Relaxed structures: BaPbPI

In BaPbPI, every Ba atom was replaced by Ca or Sr. Each began in the structure of BaPbPI, and the atoms and the lattice relaxed within its symmetry.

BaPbPI (Pmm2), unstable to distortion according to a learned potential, relaxed in vdW-DF-cx (SIESTA):
{"group": "Pmm2", "cell": {"a": 4.313, "b": 5.138, "c": 8.386}, "sites": [["Ba", "1d", 0.5, 0.5, 0.1175], ["I", "1b", 0, 0.5, 0.8139], ["P", "1c", 0.5, 0, 0.3138], ["Pb", "1a", 0, 0, 0.5186]]}

CaPbPI (Pmm2), unstable to distortion according to a learned potential, relaxed in PBE (GPAW):
{"group": "Pmm2", "cell": {"a": 4.246, "b": 4.736, "c": 8.372}, "sites": [["Ca", "1d", 0.5, 0.5, 0.1152], ["I", "1b", 0, 0.5, 0.8538], ["P", "1c", 0.5, 0, 0.296], ["Pb", "1a", 0, 0, 0.4987]]}

CaPbPI (Pmm2), unstable to distortion according to a learned potential, relaxed in vdW-DF-cx (SIESTA):
{"group": "Pmm2", "cell": {"a": 4.208, "b": 4.625, "c": 8.253}, "sites": [["Ca", "1d", 0.5, 0.5, 0.1129], ["I", "1b", 0, 0.5, 0.8463], ["P", "1c", 0.5, 0, 0.2971], ["Pb", "1a", 0, 0, 0.5075]]}

SrPbPI (Pmm2), unstable to distortion according to a learned potential, relaxed in PBE (GPAW):
{"group": "Pmm2", "cell": {"a": 4.321, "b": 4.978, "c": 8.47}, "sites": [["I", "1b", 0, 0.5, 0.8376], ["P", "1c", 0.5, 0, 0.3061], ["Pb", "1a", 0, 0, 0.5038], ["Sr", "1d", 0.5, 0.5, 0.1163]]}

SrPbPI (Pmm2), unstable to distortion according to a learned potential, relaxed in vdW-DF-cx (SIESTA):
{"group": "Pmm2", "cell": {"a": 4.27, "b": 4.856, "c": 8.378}, "sites": [["I", "1b", 0, 0.5, 0.8315], ["P", "1c", 0.5, 0, 0.3066], ["Pb", "1a", 0, 0, 0.5119], ["Sr", "1d", 0.5, 0.5, 0.1138]]}

SrPbPI (Pmm2), held on the lattice of BaPbPI, relaxed in PBE (GPAW):
{"group": "Pmm2", "cell": {"a": 4.391, "b": 5.25, "c": 8.49}, "sites": [["I", "1b", 0, 0.5, 0.8461], ["P", "1c", 0.5, 0, 0.2999], ["Pb", "1a", 0, 0, 0.4965], ["Sr", "1d", 0.5, 0.5, 0.1213]]}

SrPbPI (Pmm2), held on the lattice of BaPbPI, relaxed in vdW-DF-cx (SIESTA):
{"group": "Pmm2", "cell": {"a": 4.313, "b": 5.151, "c": 8.366}, "sites": [["I", "1b", 0, 0.5, 0.8362], ["P", "1c", 0.5, 0, 0.3004], ["Pb", "1a", 0, 0, 0.5077], ["Sr", "1d", 0.5, 0.5, 0.1195]]}
